Relaxed point defects in Hf2Te3 (R-3)

Each is one defect in a periodic cell, named by the atoms that it adds and removes. Nearby atoms may have rearranged, and its site needn't be the most stable one. Unless it was free, the lattice is the bulk crystal's, which may come from another functional.

One interstitial N atom (Hf28NTe42), relaxed in r2SCAN+rVV10 with the lattice free:
71
Lattice="6.9615 8.0336 6.5865 10.4647 -2.0208 -6.5948 -3.506 10.0906 -6.6187" pbc="T T T"
Hf 7.033 8.052 -10.042
Te 2.282 7.971 -8.303
Te 9.383 4.018 -8.152
Te 5.75 6.106 -8.247
Te 9.236 7.972 -8.164
Te 5.886 10.059 -8.208
Te 9.239 12.159 -8.22
Hf 10.45 10.09 -6.66
Hf 6.931 4.013 -6.615
Hf 3.465 10.048 -6.648
Hf 13.893 16.082 -6.61
Te 7.937 9.883 -5.254
Te 11.875 12.127 -5.203
Te 8.079 14.142 -5.23
Te 8.165 1.913 -5.081
Te 11.515 4.009 -5.064
Te 8.181 6.067 -5.052
Te 4.609 7.917 -5.056
Te -2.251 7.981 -5.071
Te 1.033 10.069 -5.108
Te 11.673 0.063 -5.042
Te 4.547 4.034 -4.977
Te 1.154 6.124 -5.005
Te 11.607 8.042 -4.964
Te 4.717 12.095 -5.002
Te 11.511 16.033 -4.965
N 9.24 12.059 -3.672
Hf 3.389 10.006 -3.462
Hf 6.912 16.145 -3.495
Hf 0.015 4.01 -3.383
Hf 7.005 3.98 -3.42
Hf 13.917 4.035 -3.437
Hf 6.95 8.06 -3.36
Hf 10.287 10.338 -3.421
Hf 10.313 13.741 -3.361
Hf 3.428 14.107 -3.362
Hf 3.434 2.009 -3.279
Hf 10.428 2.009 -3.306
Hf 13.989 8.021 -3.322
Hf -0.008 8.087 -3.294
Hf 7.265 12.015 -3.319
Hf 6.985 0.047 -3.199
Hf 3.39 6.05 -3.168
Hf 10.45 5.975 -3.212
Hf -0.012 12.048 -3.224
Hf 13.98 12.059 -3.219
Te 9.249 8.174 -1.68
Te 5.754 10.03 -1.682
Te 12.691 9.984 -1.652
Te 5.812 14.098 -1.722
Te 5.763 2.084 -1.555
Te 9.225 3.943 -1.555
Te 5.872 6.017 -1.622
Te 12.859 6.02 -1.591
Te 2.408 12.054 -1.628
Te 2.233 16.02 -1.609
Te 2.403 -0.038 -1.547
Te 2.252 3.937 -1.525
Te 16.214 8.111 -1.531
Te 2.253 8.158 -1.523
Te 9.515 12.061 -1.023
Hf 10.398 6.125 -0.061
Hf 3.474 6.039 -0.013
Hf 6.971 12.062 -0.033
Te 4.66 3.929 1.548
Te 7.993 6.059 1.533
Te 4.702 8.124 1.533
Te 11.655 8.154 1.546
Te 8.122 9.946 1.58
Te 4.576 12.065 1.555
Hf 6.947 8.041 3.43
